Relaxed crystal structures

BaNI (C2/m), relaxed in r2SCAN+rVV10:
{"group": "C2/m", "cell": {"a": 7.88, "b": 4.572, "c": 10.89, "beta": 93.63}, "sites": [["Ba", "4i", 0.6434, 0, 0.151], ["I", "4i", 0.3204, 0, 0.3443], ["N", "4i", 0.9342, 0, 0.0268]]}

Ba2ZnSi3 (P-6m2), relaxed in r2SCAN+rVV10:
{"group": "P-6m2", "cell": {"a": 4.225, "c": 9.998}, "sites": [["Ba", "2g", 0, 0, 0.2485], ["Zn", "1c", "1/3", "2/3", 0], ["Si", "1e", "2/3", "1/3", 0], ["Si", "1d", "1/3", "2/3", 0.5], ["Si", "1f", "2/3", "1/3", 0.5]]}

Ba2ZnSi3 (Imm2), relaxed in r2SCAN+rVV10:
{"group": "Imm2", "cell": {"a": 4.22, "b": 10.134, "c": 7.176}, "sites": [["Ba", "4d", 0, 0.2453, 0.008], ["Zn", "2a", 0, 0, 0.3379], ["Si", "2a", 0, 0, 0.6748], ["Si", "2b", 0, 0.5, 0.343], ["Si", "2b", 0, 0.5, 0.6764]]}

Ba2ZnGe3 (Imm2), relaxed in r2SCAN+rVV10:
{"group": "Imm2", "cell": {"a": 4.382, "b": 10.027, "c": 7.394}, "sites": [["Ba", "4d", 0, 0.2434, 0.008], ["Zn", "2a", 0, 0, 0.3371], ["Ge", "2a", 0, 0, 0.6679], ["Ge", "2b", 0, 0.5, 0.3413], ["Ge", "2b", 0, 0.5, 0.6846]]}

Ba2ZnGeSi2 (Imm2), relaxed in r2SCAN+rVV10:
{"group": "Imm2", "cell": {"a": 4.266, "b": 10.087, "c": 7.239}, "sites": [["Ba", "4d", 0, 0.2443, 0.008], ["Zn", "2a", 0, 0, 0.344], ["Si", "2a", 0, 0, 0.6762], ["Si", "2b", 0, 0.5, 0.3383], ["Ge", "2b", 0, 0.5, 0.6779]]}

Ba2CuSi2P (P3m1), relaxed in r2SCAN+rVV10:
{"group": "P3m1", "cell": {"a": 4.09, "c": 9.953}, "sites": [["Ba", "1a", 0, 0, 0.233], ["Ba", "1a", 0, 0, 0.7653], ["Cu", "1b", "1/3", "2/3", -0.0014], ["P", "1c", "2/3", "1/3", -0.0008], ["Si", "1b", "1/3", "2/3", 0.5332], ["Si", "1c", "2/3", "1/3", 0.4648]]}

BaRuC (P42/mmc), relaxed in r2SCAN+rVV10:
{"group": "P4_2/mmc", "cell": {"a": 3.828, "c": 9.008}, "sites": [["Ba", "2e", 0, 0, 0.25], ["Ru", "2b", 0.5, 0.5, 0], ["C", "2c", 0, 0.5, 0]]}

BaAgH (Cmcm), relaxed in r2SCAN+rVV10:
{"group": "Cmcm", "cell": {"a": 4.456, "b": 13.401, "c": 4.824}, "sites": [["Ba", "4c", 0, 0.1548, 0.25], ["Ag", "4c", 0, 0.4502, 0.25], ["H", "4c", 0, 0.7577, 0.25]]}
